Monoclinic La2Ru3RhSi2P2 from first principles

This crystal was modelled from SrRu2SiP (I4mm; itself a constructed crystal) by replacing Sr by La, then replacing 25% of the Ru by Rh in an ordered pattern.

How was it computed?
Structure relaxed by r2SCAN in the program VASP. Relaxed separately: PBEsol (GPAW), the machine-learned potential MACE-MPA-0 and SOGGA (VASP).

Computing times, on virtual CPUs of a shared Intel Xeon server
Method | k-points | One run
r2SCAN (VASP) | 7×7×6 | not given
r2SCAN (GPAW) | 7×7×6 | 14 min on 8 CPUs
PBEsol (GPAW) | 7×7×6 | 8 min on 8 CPUs
SOGGA (VASP) | 7×7×6 | not given
MACE-MPA-0 | n/a | under 1 s on 1 CPU
PBEsol+DMFT (w2dynamics) | 6×6×6 | not given
One run is the wall time to compute the 10-atom cell from scratch, at fixed geometry with those k-points, plus any analysis of its bands, orbitals and charges, which differs between methods. DMFT's k-points and times are for primitive cells, which can have fewer atoms, and one run covers its bands and all the iterations of its loop.

The formation energy's elemental references include orthorhombic P. SOGGA is a GGA for solids, which keeps the gradient expansion to second order. The density of states is a broadened average over interpolated bands, and can be 20% or more from the value at the Fermi level itself.

Where are the atoms?
The crystal is monoclinic (C2). Its primitive cell in extended XYZ format, in Å:
10
Lattice="-2.0656 -2.0627 -5.0933 2.0656 2.0627 -5.0933 4.13 -4.1241 0" pbc="T T T"
Si 4.127 -4.097 -6.51
Si 2.068 -2.089 -1.417
P 2.096 -2.064 -8.839
P 4.099 -4.122 -3.745
La 0.005 -0.008 -0.006
La 2.06 -2.054 -5.099
Rh 2.065 0 -2.589
Ru 2.065 -4.124 -2.616
Ru 0 -2.062 -2.611
Ru 4.13 -2.062 -2.612

What does the calculation predict?
Property | r2SCAN | PBEsol | MACE-MPA-0 | SOGGA
Formation energy (eV/atom) | −1.112 | −1.051 | −1.046 | −1.091
Volume per atom (Å³) | 17.36 | 16.90 | 17.30 | 16.61
Bulk modulus (GPa) | n/a | n/a | 130 | n/a
Density of states within 0.4 eV of E_F (states/eV per atom) | 0.40 | 0.45 | n/a | 0.44

It has no band gap in r2SCAN. Dynamical mean-field theory (PBEsol+DMFT in w2dynamics; U = 4.5 eV and J = 0.67 eV on Rh d; U = 4.7 eV and J = 0.62 eV on Ru d; a static U of 2 eV on P p; no 4f states) describes the paramagnet at 600 K. Such results depend on U and J, and some true Mott insulators stay metals. The paramagnet is a Fermi liquid. It has a mass enhancement of 1.1 and no large unscreened d moment.

What is known of its stability?
At 0 K, MACE-MPA-0 finds no imaginary vibration in a supercell of 80 atoms. Its r2SCAN energy of mixing from LaRu2SiP and LaRh2SiP in the I4mm structure is −5 meV/atom.